Relaxed point defects in SnSi9 (Imm2)

Each is one defect in a periodic cell, named by the atoms that it adds and removes. Nearby atoms may have rearranged, and its site needn't be the most stable one. Unless it was free, the lattice is the bulk crystal's, which may come from another functional.

One Sn vacancy (Si45Sn4, charge -2), loosely relaxed in r2SCAN:
49
Lattice="-7.8411 0 5.5555 1.9603 9.8148 2.7777 -3.9205 0 -11.111" pbc="T T T"
Si -5.793 2.018 -8.292
Si -7.808 2.113 -7.03
Si -3.89 5.896 -6.966
Si -3.916 1.839 -6.782
Si -3.916 9.808 -6.721
Si -3.912 3.927 -5.643
Si -7.852 3.968 -5.568
Sn -7.504 0.003 -5.545
Si -3.807 7.78 -5.507
Si -9.843 3.879 -4.233
Si -5.861 3.926 -4.231
Si -1.989 3.923 -4.234
Si -5.826 7.704 -4.246
Si -5.24 0.037 -4.077
Si -9.62 0 -3.97
Si -1.902 7.974 -4.017
Si -2.064 1.973 -2.863
Si -1.952 5.869 -2.881
Si -5.827 2.002 -2.811
Si -9.829 5.815 -2.85
Si -5.872 5.826 -2.806
Sn -9.73 9.812 -2.783
Si -9.873 2.012 -2.746
Si -7.853 2.108 -1.497
Si -7.861 5.909 -1.47
Si -3.887 5.919 -1.454
Si -0.03 5.908 -1.467
Si -3.928 2.187 -1.416
Si -0.701 9.806 -1.363
Si -0.028 3.986 -0.069
Si -3.851 7.846 -0.052
Si -0.089 7.834 -0.074
Sn -8.208 0.002 -0.011
Sn -3.987 0.006 -0.008
Si -7.847 3.983 -0.05
Si -3.901 4.035 0.016
Si -7.885 7.774 0.002
Si -5.891 3.94 1.339
Si -5.876 7.717 1.268
Si -1.938 3.91 1.372
Si -1.966 7.65 1.356
Si -6.059 0.003 1.546
Si -5.878 5.85 2.747
Si -5.902 2.019 2.757
Si -1.937 5.806 2.802
Si -7.897 2.095 4.045
Si -3.922 5.886 4.13
Si -3.923 7.798 5.543
Si -5.919 7.714 6.827

One Sn vacancy (Si45Sn4, charge -1, atomic moments summing to 0.4 μB), loosely relaxed in r2SCAN:
49
Lattice="-7.8411 0 5.5555 1.9603 9.8148 2.7777 -3.9205 0 -11.111" pbc="T T T"
Si -5.886 0.028 -9.517
Si -5.787 2.04 -8.301
Si -7.794 2.12 -7.037
Si -3.901 5.859 -6.977
Si -3.9 1.821 -6.827
Sn -11.69 0.007 -5.553
Si -3.914 3.9 -5.64
Si -7.839 3.974 -5.577
Si -3.892 7.788 -5.578
Sn -7.487 0.016 -5.543
Si -9.819 3.897 -4.241
Si -5.856 3.912 -4.235
Si -1.989 3.933 -4.243
Si -5.847 7.715 -4.241
Si -1.942 7.783 -4.223
Si -2.618 0.009 -4.053
Si -9.611 0.032 -3.988
Si -5.241 0.004 -4.04
Si -9.862 2.036 -2.763
Si -5.821 2.003 -2.808
Si -2.054 2.013 -2.829
Si -9.826 5.817 -2.836
Si -5.874 5.824 -2.82
Si -1.955 5.863 -2.832
Si -7.856 2.105 -1.502
Si -7.853 5.894 -1.472
Si -3.932 2.196 -1.41
Si -3.912 5.93 -1.444
Si -0.022 5.922 -1.442
Si -0.02 3.992 -0.053
Sn -8.21 0.014 0.007
Sn -3.997 0.009 -0.015
Si -7.844 3.982 -0.045
Si -3.918 4.045 0.016
Si -7.835 7.8 -0.038
Si -3.857 7.833 -0.021
Si -0.079 7.829 -0.03
Si -5.896 3.943 1.349
Si -5.877 7.725 1.292
Si -1.95 3.915 1.355
Si -1.968 7.64 1.372
Si -6.059 0.007 1.556
Si -5.898 2.022 2.768
Si -1.949 5.792 2.8
Si -5.886 5.851 2.756
Si -7.884 2.107 4.061
Si -3.924 5.89 4.128
Si -3.934 7.797 5.547
Si -5.911 7.718 6.851

One Sn vacancy (Si45Sn4, charge +1, atomic moments summing to 0.4 μB), loosely relaxed in r2SCAN:
49
Lattice="-7.8411 0 5.5555 1.9603 9.8148 2.7777 -3.9205 0 -11.111" pbc="T T T"
Si -5.891 0 -9.545
Si -5.894 2.018 -8.345
Si -7.832 2.115 -7.003
Si -3.915 2.116 -7.026
Si -3.901 5.86 -6.98
Sn -11.695 0.009 -5.566
Si -7.857 3.984 -5.568
Si -3.944 7.799 -5.554
Sn -7.509 0.004 -5.546
Si -3.932 3.979 -5.544
Si -1.967 7.648 -4.28
Si -9.831 3.918 -4.24
Si -5.902 3.921 -4.201
Si -1.953 3.911 -4.245
Si -5.887 7.697 -4.226
Si -9.621 0.011 -4.005
Si -9.782 2.034 -2.799
Si -5.804 2 -2.82
Si -2.028 2.017 -2.807
Si -9.834 5.836 -2.829
Si -5.889 5.84 -2.778
Si -1.953 5.839 -2.792
Si -7.815 2.085 -1.493
Si -7.876 5.881 -1.453
Si -3.913 2.165 -1.41
Si -3.916 5.896 -1.433
Si 0.01 5.918 -1.448
Si -3.262 9.786 -1.297
Si -0.59 9.814 -1.252
Si -0.022 3.996 -0.058
Sn -8.168 0.006 0.008
Si -7.824 3.981 -0.041
Si -3.919 4.025 0.021
Si -7.823 7.819 -0.007
Si -3.836 7.817 -0.034
Si -0.081 7.813 -0.027
Si -5.85 7.723 1.29
Si -5.882 3.931 1.352
Si -1.934 3.922 1.354
Si -1.962 7.639 1.377
Si -6.046 0.007 1.568
Si -5.869 5.85 2.742
Si -5.902 2.023 2.772
Si -1.972 5.802 2.809
Sn -2.048 9.813 2.76
Si -7.867 2.107 4.072
Si -3.931 5.893 4.141
Si -3.954 7.802 5.551
Si -5.918 7.723 6.854

One Si vacancy (Si44Sn5, charge +2), loosely relaxed in r2SCAN:
49
Lattice="-7.8411 0 5.5555 1.9603 9.8148 2.7777 -3.9205 0 -11.111" pbc="T T T"
Si -5.822 2.086 -8.45
Si -7.785 2.086 -7.095
Si -3.893 2.12 -7.078
Si -3.907 5.806 -7.119
Sn -7.945 0.005 -5.591
Sn -3.932 0.025 -5.57
Si -7.795 3.976 -5.615
Si -3.928 3.979 -5.576
Si -3.899 7.412 -5.436
Si -9.77 3.903 -4.284
Si -5.869 3.905 -4.221
Si -1.945 3.928 -4.242
Si -5.91 7.662 -4.237
Si -1.901 7.696 -4.226
Si -9.974 0.002 -3.983
Si -5.934 0.007 -3.976
Si -1.915 0.03 -3.972
Si -9.756 5.813 -2.851
Si -9.773 2.042 -2.815
Si -5.876 2.018 -2.786
Si -1.959 2.066 -2.802
Si -5.867 5.799 -2.783
Si -1.97 5.815 -2.791
Si -7.818 2.129 -1.463
Si -7.832 5.89 -1.451
Si 0.025 5.908 -1.455
Si -3.895 2.127 -1.444
Si -3.912 5.906 -1.426
Sn -7.746 0.006 -0.019
Sn -3.645 0.018 0.05
Si -7.835 3.992 -0.035
Si -3.945 4.001 -0.026
Si 0.01 4.037 -0.035
Si -7.825 7.781 -0.035
Si -3.919 7.808 -0.009
Si -0.006 7.8 -0.025
Sn -0.524 0.096 0.257
Si -1.97 3.974 1.288
Si -5.863 7.7 1.311
Si -1.936 7.712 1.318
Si -5.9 3.911 1.351
Si -5.722 0.003 1.613
Si -5.885 5.828 2.738
Si -5.898 2.021 2.808
Si -2.001 5.857 2.761
Si -3.95 5.896 4.124
Si -7.89 2.113 4.157
Si -3.962 7.805 5.587
Si -5.943 7.753 6.938

One Si vacancy (Si44Sn5, charge -2), loosely relaxed in r2SCAN:
49
Lattice="-7.8411 0 5.5555 1.9603 9.8148 2.7777 -3.9205 0 -11.111" pbc="T T T"
Si -5.939 0.045 -9.562
Si -5.876 2.06 -8.354
Si -3.897 2.137 -7
Si -7.856 2.158 -7.049
Si -3.908 5.95 -7.01
Sn -7.691 0.042 -5.571
Si -7.851 4.035 -5.619
Si -3.909 4.045 -5.612
Si -3.881 7.845 -5.567
Sn -3.378 0.107 -5.382
Si -9.825 3.951 -4.27
Si -5.887 3.955 -4.259
Si -5.865 7.737 -4.268
Si -1.976 3.983 -4.211
Si -1.905 7.823 -4.193
Si -9.747 0.041 -4.004
Si -5.626 0.056 -3.973
Si -2.048 1.942 -2.988
Si -9.796 2.087 -2.823
Si -5.868 2.082 -2.784
Si -9.811 5.855 -2.847
Si -5.881 5.856 -2.834
Si -1.935 5.886 -2.84
Si -7.849 2.125 -1.458
Si -3.885 2.22 -1.491
Si -7.856 5.919 -1.489
Si -3.908 5.949 -1.477
Si -0.004 5.93 -1.427
Si 0.017 7.955 -0.214
Sn -4.058 0.044 -0.073
Si -7.864 4.02 -0.051
Si -0.025 3.992 -0.081
Si -7.827 7.795 -0.053
Si -3.921 4.052 -0.029
Si -3.876 7.82 -0.027
Si -1.878 7.717 1.249
Si -5.9 3.958 1.312
Si -1.954 3.966 1.329
Si -5.863 7.729 1.29
Si -6.097 0.033 1.545
Si -5.943 2.055 2.743
Si -5.895 5.846 2.732
Si -1.941 5.879 2.732
Sn -6.324 9.805 2.828
Si -7.957 2.15 4.004
Si -3.919 5.944 4.075
Sn -7.849 0.026 5.481
Si -3.948 7.823 5.529
Si -5.946 7.701 6.806

One Si vacancy (Si44Sn5, charge +1, atomic moments summing to 0.4 μB), loosely relaxed in r2SCAN:
49
Lattice="-7.8411 0 5.5555 1.9603 9.8148 2.7777 -3.9205 0 -11.111" pbc="T T T"
Si -5.823 2.078 -8.455
Si -7.786 2.086 -7.086
Si -3.902 2.095 -7.062
Si -3.906 5.815 -7.047
Si -7.797 3.977 -5.603
Si -3.93 3.959 -5.594
Si -3.882 7.696 -5.62
Si -9.78 3.901 -4.275
Si -5.855 7.671 -4.271
Si -1.94 7.672 -4.252
Si -5.859 3.901 -4.217
Si -1.952 3.912 -4.247
Si -5.926 0.002 -3.979
Si -1.919 0.015 -3.967
Si -9.784 2.033 -2.809
Si -5.875 2.013 -2.783
Si -1.954 2.054 -2.797
Si -9.779 5.808 -2.831
Si -5.858 5.821 -2.81
Si -1.975 5.813 -2.812
Sn -5.988 9.803 -2.82
Sn -1.963 9.802 -2.81
Si -7.819 2.122 -1.459
Si -7.824 5.894 -1.465
Si 0.006 5.901 -1.465
Si -3.896 2.128 -1.443
Si -3.91 5.901 -1.434
Si -8.01 9.809 -1.202
Sn -7.746 -0.001 -0.012
Si -7.836 3.996 -0.039
Si -3.944 4.003 -0.024
Si 0.004 4.024 -0.042
Si -7.834 7.775 -0.026
Si -3.918 7.802 -0.006
Si -0.004 7.787 -0.018
Sn -3.633 0.024 0.062
Sn -0.549 0.069 0.301
Si -1.969 3.979 1.298
Si -5.865 7.694 1.315
Si -1.936 7.707 1.334
Si -5.901 3.91 1.352
Si -5.722 0.001 1.62
Si -5.885 5.824 2.747
Si -5.9 2.022 2.812
Si -1.98 5.854 2.783
Si -3.946 5.902 4.135
Si -7.889 2.085 4.17
Si -3.949 7.812 5.613
Si -5.944 7.747 6.954

One Si vacancy (Si44Sn5, charge -1, atomic moments summing to 0.4 μB), loosely relaxed in r2SCAN:
49
Lattice="-7.8411 0 5.5555 1.9603 9.8148 2.7777 -3.9205 0 -11.111" pbc="T T T"
Si -5.933 0.044 -9.561
Si -5.871 2.056 -8.356
Si -3.897 2.136 -7.007
Si -7.837 2.159 -7.044
Si -3.906 5.953 -7.012
Sn -7.707 0.038 -5.58
Si -7.845 4.035 -5.62
Si -3.924 4.044 -5.624
Si -3.897 7.848 -5.566
Sn -3.439 0.087 -5.407
Si -9.817 3.944 -4.278
Si -5.886 3.958 -4.255
Si -1.973 4.013 -4.259
Si -5.874 7.734 -4.267
Si -1.91 7.793 -4.205
Si -9.75 0.043 -4.001
Si -5.658 0.048 -3.969
Si -1.987 2.054 -2.946
Si -9.818 5.851 -2.854
Si -9.799 2.088 -2.827
Si -5.881 2.079 -2.792
Si -5.882 5.858 -2.833
Si -1.947 5.888 -2.808
Si -7.86 2.134 -1.458
Si -3.893 2.165 -1.51
Si -7.856 5.931 -1.5
Si -3.925 5.947 -1.459
Si 0.004 5.916 -1.436
Si 0.011 7.949 -0.215
Sn -4.046 0.012 -0.071
Si -7.847 4.04 -0.071
Si -0.024 3.99 -0.08
Si -7.833 7.806 -0.052
Si -3.898 4.032 -0.047
Si -3.898 7.833 0.008
Sn -8.304 0.057 0.118
Si -1.881 7.696 1.246
Si -5.884 3.952 1.289
Si -1.946 3.955 1.328
Si -5.901 7.757 1.327
Si -6.078 0.031 1.549
Si -5.903 2.06 2.732
Si -5.89 5.847 2.724
Si -1.944 5.872 2.733
Si -7.89 2.128 4.018
Si -3.918 5.941 4.072
Sn -7.845 0.004 5.484
Si -3.952 7.816 5.525
Si -5.948 7.693 6.8

One interstitial Sn atom (Si45Sn6, charge +2), loosely relaxed in r2SCAN:
51
Lattice="-7.8411 0 5.5555 1.9603 9.8148 2.7777 -3.9205 0 -11.111" pbc="T T T"
Si -5.886 2.159 -8.226
Si -3.91 2.08 -6.96
Si -3.901 5.777 -6.968
Si -7.86 2.128 -6.949
Sn -3.934 9.625 -6.596
Si -3.919 3.907 -5.518
Si -7.843 3.988 -5.544
Si -3.918 7.441 -5.35
Si -9.781 3.887 -4.17
Si -5.901 3.905 -4.208
Si -1.958 3.892 -4.185
Si -1.91 7.608 -4.15
Si -5.921 7.604 -4.147
Si -5.957 2.021 -2.801
Si -1.961 1.999 -2.779
Si -9.787 5.776 -2.755
Sn -9.618 9.735 -2.847
Sn -5.839 9.778 -2.763
Sn -1.966 9.76 -2.755
Si -9.803 2.006 -2.743
Si -5.91 5.743 -2.729
Si -1.948 5.75 -2.737
Si -3.984 2.16 -1.49
Si -7.862 2.107 -1.414
Si -7.853 5.846 -1.386
Si -3.932 5.877 -1.437
Si 0.009 5.863 -1.431
Si 0.001 9.776 -1.153
Si -7.781 9.783 -1.116
Si -3.904 9.776 -1.141
Si -7.85 3.953 0.019
Si -3.944 4.011 -0.001
Si 0.043 3.991 0.018
Si -7.835 7.726 0.028
Si -3.937 7.729 0.012
Si 0.007 7.737 0.001
Si -1.935 1.882 0.117
Si -5.889 3.914 1.348
Si -1.961 7.622 1.296
Si -1.959 4.037 1.382
Si -5.881 7.653 1.356
Si -5.817 2.027 2.749
Sn -2.137 9.77 2.671
Si -5.877 5.79 2.777
Si -1.956 5.869 2.842
Sn -5.894 9.785 2.792
Si -7.786 2.135 4.077
Si -3.937 5.865 4.136
Si -3.957 9.785 4.427
Si -3.909 7.725 5.567
Si -5.88 7.601 6.873

One interstitial Sn atom (Si45Sn6, charge +4), loosely relaxed in r2SCAN:
51
Lattice="-7.8411 0 5.5555 1.9603 9.8148 2.7777 -3.9205 0 -11.111" pbc="T T T"
Sn -5.864 0.006 -9.428
Si -5.88 2.225 -8.231
Si -7.844 2.184 -6.938
Si -3.896 2.161 -6.941
Si -3.905 5.832 -6.949
Si -7.842 4.016 -5.505
Si -3.914 3.979 -5.503
Si -3.89 7.604 -5.452
Si -9.793 3.94 -4.178
Si -5.877 3.931 -4.184
Si -1.948 3.981 -4.198
Si -5.86 7.631 -4.169
Si -1.91 7.631 -4.166
Si -9.609 0.005 -3.736
Si -5.918 2.058 -2.765
Si -1.97 2.072 -2.803
Sn -9.439 9.812 -2.806
Sn -5.858 9.812 -2.833
Sn -2.061 9.805 -2.837
Si -9.78 2.095 -2.711
Si -9.803 5.796 -2.725
Si -5.88 5.79 -2.734
Si -1.94 5.799 -2.713
Si -7.826 2.185 -1.378
Si -3.933 2.165 -1.423
Si 0.028 5.818 -1.411
Si -7.83 5.882 -1.411
Si -3.913 5.879 -1.412
Si -2.046 0.014 -1.259
Si -0.055 9.797 -1.161
Si -3.917 9.81 -1.066
Sn -7.935 0.001 -0.049
Si -7.828 4.027 0.049
Si -3.903 4.013 0.03
Si -3.934 7.748 0.02
Si 0.014 7.72 -0.013
Sn -4.324 0.033 0.078
Si 0 3.994 0.064
Si -7.8 7.714 0.057
Si -5.864 3.946 1.358
Si -1.958 4.005 1.376
Si -5.852 7.632 1.394
Si -1.953 7.704 1.375
Si -5.877 2.103 2.807
Si -5.847 5.791 2.825
Si -1.935 5.855 2.832
Si -7.816 2.178 4.131
Si -3.899 5.873 4.147
Si -4.159 9.811 4.613
Si -3.905 7.708 5.593
Si -5.839 7.627 6.924

One interstitial Sn atom (Si45Sn6, charge -2), loosely relaxed in r2SCAN:
51
Lattice="-7.8411 0 5.5555 1.9603 9.8148 2.7777 -3.9205 0 -11.111" pbc="T T T"
Si -5.895 2.239 -8.288
Si -3.938 2.031 -7.002
Si -7.868 2.172 -6.966
Si -3.936 5.718 -6.983
Sn -4.892 9.557 -5.954
Si -3.952 3.864 -5.542
Si -7.888 4.021 -5.548
Si -3.871 7.326 -5.351
Si -9.812 3.88 -4.185
Si -5.943 3.912 -4.243
Si -1.985 3.854 -4.202
Si -1.896 7.54 -4.155
Si -5.918 7.53 -4.137
Si -5.933 2.065 -2.794
Sn -2.015 9.716 -2.777
Sn -9.794 9.767 -2.79
Sn -5.928 9.778 -2.766
Si -9.806 1.995 -2.739
Si -1.927 2.001 -2.739
Si -5.936 5.703 -2.706
Si -1.949 5.708 -2.721
Si -9.829 5.755 -2.745
Si -3.939 2.24 -1.523
Si -3.948 5.876 -1.454
Si -7.854 2.097 -1.425
Si -7.883 5.819 -1.395
Si 0.015 5.812 -1.418
Si -0.047 9.78 -1.154
Si -7.889 9.756 -1.113
Si -3.964 9.801 -1.141
Sn -4.142 0.034 -0.275
Si -7.871 3.943 0.023
Si 0.021 3.938 0.016
Si -3.92 4.036 -0.002
Si -7.831 7.701 0.037
Si -3.945 7.738 -0.004
Si -0.003 7.712 -0.012
Si -1.985 1.42 0.494
Si -5.879 3.94 1.298
Si -1.96 7.638 1.275
Si -1.965 4.07 1.35
Si -5.879 7.664 1.35
Si -5.832 2.098 2.744
Si -5.889 5.794 2.773
Si -1.972 5.897 2.82
Sn -5.878 9.79 2.851
Si -7.75 2.106 4.065
Si -3.963 5.899 4.128
Si -3.849 9.796 4.473
Si -3.953 7.733 5.628
Si -5.94 7.609 6.914

One interstitial Sn atom (Si45Sn6, charge -4), loosely relaxed in r2SCAN:
51
Lattice="-7.8411 0 5.5555 1.9603 9.8148 2.7777 -3.9205 0 -11.111" pbc="T T T"
Si -5.786 2.125 -8.319
Sn -7.721 0.466 -7.186
Si -3.914 2.14 -6.924
Si -3.899 5.83 -6.925
Si -3.945 9.811 -6.582
Si -3.931 3.966 -5.457
Si -3.938 7.718 -5.477
Si -7.831 4.06 -5.448
Si -9.821 3.884 -4.202
Si -1.972 3.892 -4.156
Si -5.894 7.427 -4.18
Si -5.893 3.789 -4.131
Si -2.023 7.563 -4.127
Si -9.834 5.78 -2.781
Sn -2.065 9.771 -2.761
Si -9.822 2.031 -2.712
Si -1.959 1.993 -2.74
Si -5.888 5.632 -2.669
Si -1.988 5.737 -2.677
Si -5.884 1.973 -2.642
Sn -5.921 9.015 -2.048
Si 0.024 5.879 -1.451
Si -7.87 2.092 -1.388
Si -3.899 2.108 -1.379
Si -7.912 5.863 -1.436
Si -3.932 5.799 -1.349
Si -0.023 9.778 -1.182
Si -8.055 9.766 -1.005
Si -3.81 9.699 -0.908
Si -7.912 4.003 -0.018
Si 0.04 4.014 -0.032
Si 0.01 7.739 0.012
Si -3.894 3.952 0.084
Si -7.936 7.693 0.094
Si -3.856 7.635 0.159
Si -5.952 3.996 1.254
Si -1.866 3.952 1.304
Si -5.904 7.662 1.336
Si -1.883 7.582 1.428
Si -5.754 0.057 1.844
Si -5.935 2.21 2.753
Si -5.869 5.809 2.78
Sn -1.954 9.767 2.836
Sn 1.902 9.797 2.754
Si -1.912 5.736 2.858
Sn -5.786 9.765 2.876
Si -3.908 3.099 3.566
Si -7.822 2.147 4.11
Si -3.915 5.891 4.137
Si -3.903 7.753 5.606
Si -5.875 7.625 6.877

One interstitial Sn atom (Si45Sn6, charge +1, atomic moments summing to 0.3 μB), loosely relaxed in r2SCAN:
51
Lattice="-7.8411 0 5.5555 1.9603 9.8148 2.7777 -3.9205 0 -11.111" pbc="T T T"
Si -5.875 2.162 -8.243
Si -7.847 2.132 -6.959
Si -3.908 2.082 -6.963
Si -3.904 5.761 -6.968
Sn -3.926 9.614 -6.578
Si -3.92 3.902 -5.511
Si -7.849 3.986 -5.541
Si -3.919 7.401 -5.331
Si -9.785 3.888 -4.175
Si -5.906 3.904 -4.212
Si -1.964 3.894 -4.183
Si -5.922 7.596 -4.147
Si -1.91 7.599 -4.147
Si -5.96 2.025 -2.791
Si -1.953 2.012 -2.763
Si -9.793 5.772 -2.75
Sn -9.636 9.741 -2.849
Sn -5.844 9.778 -2.769
Sn -1.969 9.76 -2.76
Si -9.808 2.009 -2.745
Si -5.914 5.741 -2.727
Si -1.944 5.749 -2.732
Si -3.984 2.174 -1.493
Si -7.868 2.107 -1.417
Si -7.862 5.835 -1.386
Si -3.934 5.875 -1.447
Si 0.017 5.853 -1.429
Si -7.79 9.783 -1.122
Si -3.909 9.781 -1.14
Si -0.005 9.783 -1.146
Si -7.858 3.947 0.028
Si -3.941 4.019 0.004
Si 0.04 3.982 0.026
Si -7.839 7.722 0.026
Si -3.936 7.727 0.01
Si 0.005 7.734 0.003
Si -1.911 1.914 0.096
Si -5.893 3.913 1.338
Si -1.962 7.634 1.303
Si -1.966 4.047 1.382
Si -5.882 7.647 1.354
Si -5.802 2.032 2.748
Sn -2.114 9.789 2.678
Si -5.874 5.783 2.78
Si -1.952 5.877 2.843
Sn -5.898 9.784 2.791
Si -7.766 2.142 4.06
Si -3.937 5.864 4.134
Si -3.953 9.787 4.42
Si -3.913 7.726 5.568
Si -5.883 7.597 6.874

One interstitial Sn atom (Si45Sn6, charge +3, atomic moments summing to 0.5 μB), loosely relaxed in r2SCAN:
51
Lattice="-7.8411 0 5.5555 1.9603 9.8148 2.7777 -3.9205 0 -11.111" pbc="T T T"
Sn -5.882 0.007 -9.436
Si -5.88 2.222 -8.22
Si -7.846 2.176 -6.929
Si -3.898 2.158 -6.937
Si -3.911 5.836 -6.946
Si -7.842 4.018 -5.507
Si -3.914 3.978 -5.502
Si -3.902 7.605 -5.441
Si -9.793 3.933 -4.168
Si -5.881 3.933 -4.181
Si -1.946 3.98 -4.195
Si -5.871 7.64 -4.155
Si -1.925 7.638 -4.166
Si -9.642 0.003 -3.767
Si -5.906 2.052 -2.767
Si -1.953 2.065 -2.8
Sn -9.481 9.808 -2.789
Sn -5.847 9.813 -2.789
Sn -2.029 9.806 -2.81
Si -9.782 2.08 -2.704
Si -9.804 5.799 -2.722
Si -5.883 5.789 -2.729
Si -1.941 5.801 -2.715
Si -7.825 2.173 -1.386
Si -3.936 2.172 -1.444
Si 0.024 5.824 -1.408
Si -7.835 5.887 -1.4
Si -3.916 5.879 -1.41
Si -2.063 0.011 -1.271
Si -0.043 9.802 -1.188
Si -3.914 9.81 -1.097
Sn -7.898 -0.001 -0.029
Si -7.826 4.016 0.042
Si -3.897 4.008 0.026
Si 0.025 7.729 -0.011
Si -3.931 7.752 0.015
Sn -4.304 0.032 0.071
Si 0.005 3.991 0.063
Si -7.815 7.727 0.062
Si -5.862 3.94 1.357
Si -1.956 4.001 1.38
Si -5.859 7.644 1.384
Si -1.965 7.699 1.354
Si -5.861 2.098 2.814
Si -5.851 5.796 2.815
Si -1.936 5.858 2.827
Si -7.806 2.172 4.131
Si -3.904 5.879 4.146
Si -4.145 9.812 4.599
Si -3.894 7.711 5.6
Si -5.837 7.629 6.92

One interstitial Sn atom (Si45Sn6, charge -1, atomic moments summing to 0.2 μB), loosely relaxed in r2SCAN:
51
Lattice="-7.8411 0 5.5555 1.9603 9.8148 2.7777 -3.9205 0 -11.111" pbc="T T T"
Si -5.886 2.233 -8.268
Si -3.927 2.03 -6.989
Si -7.862 2.16 -6.956
Si -3.932 5.729 -6.98
Sn -4.938 9.587 -5.976
Si -3.95 3.87 -5.544
Si -7.881 4.016 -5.547
Si -3.868 7.377 -5.382
Si -9.81 3.876 -4.181
Si -5.937 3.908 -4.235
Si -1.982 3.856 -4.199
Si -1.903 7.552 -4.154
Si -5.906 7.539 -4.135
Si -5.927 2.053 -2.8
Si -9.82 5.754 -2.751
Sn -2.012 9.717 -2.768
Sn -9.801 9.766 -2.784
Sn -5.94 9.774 -2.755
Si -9.799 1.991 -2.74
Si -1.926 1.999 -2.746
Si -5.934 5.707 -2.711
Si -1.955 5.713 -2.726
Si -3.936 2.236 -1.524
Si -7.847 2.098 -1.423
Si -7.876 5.826 -1.389
Si 0.01 5.82 -1.416
Si -3.95 5.876 -1.444
Si -0.044 9.778 -1.152
Si -7.897 9.755 -1.109
Si -3.968 9.795 -1.144
Sn -4.157 0.024 -0.29
Si -7.867 3.946 0.021
Si 0.025 3.942 0.009
Si -3.928 4.028 -0.004
Si -7.831 7.705 0.04
Si -3.943 7.739 -0.003
Si 0.003 7.716 -0.011
Si -1.999 1.43 0.492
Si -5.881 3.935 1.314
Si -1.964 4.045 1.34
Si -1.956 7.626 1.276
Si -5.877 7.665 1.354
Si -5.828 2.082 2.743
Si -5.89 5.796 2.773
Si -1.973 5.877 2.812
Sn -5.887 9.79 2.841
Si -7.75 2.102 4.072
Si -3.958 5.894 4.133
Si -3.869 9.792 4.461
Si -3.942 7.733 5.623
Si -5.929 7.613 6.918

One interstitial Sn atom (Si45Sn6, charge -3, atomic moments summing to 0.3 μB), loosely relaxed in r2SCAN:
51
Lattice="-7.8411 0 5.5555 1.9603 9.8148 2.7777 -3.9205 0 -11.111" pbc="T T T"
Si -5.769 2.091 -8.33
Sn -7.776 0.524 -7.325
Si -3.904 2.118 -6.912
Si -3.897 5.834 -6.911
Si -3.921 9.788 -6.618
Si -7.84 4.025 -5.461
Si -3.924 3.954 -5.459
Si -3.932 7.717 -5.458
Si -9.816 3.882 -4.181
Si -1.964 3.882 -4.153
Si -5.894 3.774 -4.148
Si -5.881 7.451 -4.116
Si -2.005 7.567 -4.119
Si -9.831 5.784 -2.764
Si -9.81 2.016 -2.701
Si -5.875 1.965 -2.652
Si -1.956 1.993 -2.723
Si -5.885 5.605 -2.672
Si -1.973 5.732 -2.68
Sn -2.027 9.759 -2.736
Sn -5.922 9.205 -2.153
Si -7.856 2.099 -1.391
Si -3.897 2.102 -1.373
Si -3.925 5.787 -1.353
Si -7.895 5.86 -1.429
Si 0.031 5.872 -1.435
Si -0.02 9.775 -1.145
Si -8.045 9.748 -0.986
Si -3.815 9.693 -0.93
Si -7.901 4.001 -0.015
Si 0.033 4.011 -0.002
Si 0.014 7.729 0.023
Si -3.904 3.941 0.09
Si -3.864 7.636 0.142
Si -7.914 7.681 0.108
Si -1.889 3.945 1.34
Si -5.954 4.002 1.272
Si -5.892 7.642 1.36
Si -1.894 7.581 1.421
Si -5.832 0.045 1.753
Si -5.98 2.194 2.739
Si -5.853 5.8 2.814
Sn -5.85 9.768 2.848
Sn -1.951 9.762 2.829
Sn 1.929 9.782 2.757
Si -1.912 5.748 2.874
Si -3.947 3.153 3.497
Si -7.835 2.144 4.14
Si -3.898 5.901 4.184
Si -3.899 7.777 5.634
Si -5.876 7.621 6.886

One interstitial Si atom (Si46Sn5, charge -2), loosely relaxed in r2SCAN:
51
Lattice="-7.8411 0 5.5555 1.9603 9.8148 2.7777 -3.9205 0 -11.111" pbc="T T T"
Si -5.828 2.084 -8.244
Si -3.922 6.228 -7.053
Si -7.838 2.098 -6.999
Si -3.918 2.325 -6.878
Si -3.024 9.767 -5.858
Sn -3.966 0.06 -5.567
Si -7.837 3.991 -5.602
Si -3.924 4.221 -5.571
Sn -8.13 0.053 -5.39
Si -3.933 7.753 -5.177
Si -9.777 3.93 -4.191
Si -5.885 3.947 -4.248
Si -1.979 3.969 -4.223
Si -5.97 7.709 -4.084
Si -5.969 0.023 -4.001
Si -1.916 7.604 -4.046
Si -1.986 0.016 -3.932
Si -10.377 0.029 -3.773
Si -5.89 2.055 -2.809
Si -1.965 2.079 -2.824
Si -5.924 5.78 -2.765
Si -9.776 5.867 -2.798
Si -9.861 2.077 -2.722
Si -1.89 5.739 -2.695
Si -7.854 2.129 -1.462
Si -3.925 2.19 -1.49
Si -3.928 5.877 -1.48
Si -7.856 5.879 -1.403
Si 0.054 5.888 -1.391
Sn -4.016 0.024 -0.141
Si -3.968 7.768 -0.102
Si -7.856 3.982 -0.011
Si -3.89 4.02 -0.031
Si 0.048 3.999 0.006
Si -7.913 7.757 0.034
Si 0.007 7.793 0.011
Si -2.046 7.68 1.216
Si -5.857 3.943 1.289
Si -1.924 3.894 1.328
Si -5.901 7.689 1.286
Si -5.813 2.074 2.699
Si -5.867 5.822 2.738
Si -1.935 5.837 2.686
Sn -5.9 9.807 2.777
Si 0.025 8.702 3.362
Si -7.799 2.312 3.929
Si -3.868 5.857 4.04
Si -3.908 9.811 4.365
Sn -7.809 0.085 5.121
Si -3.828 7.712 5.468
Si -5.774 7.629 6.749
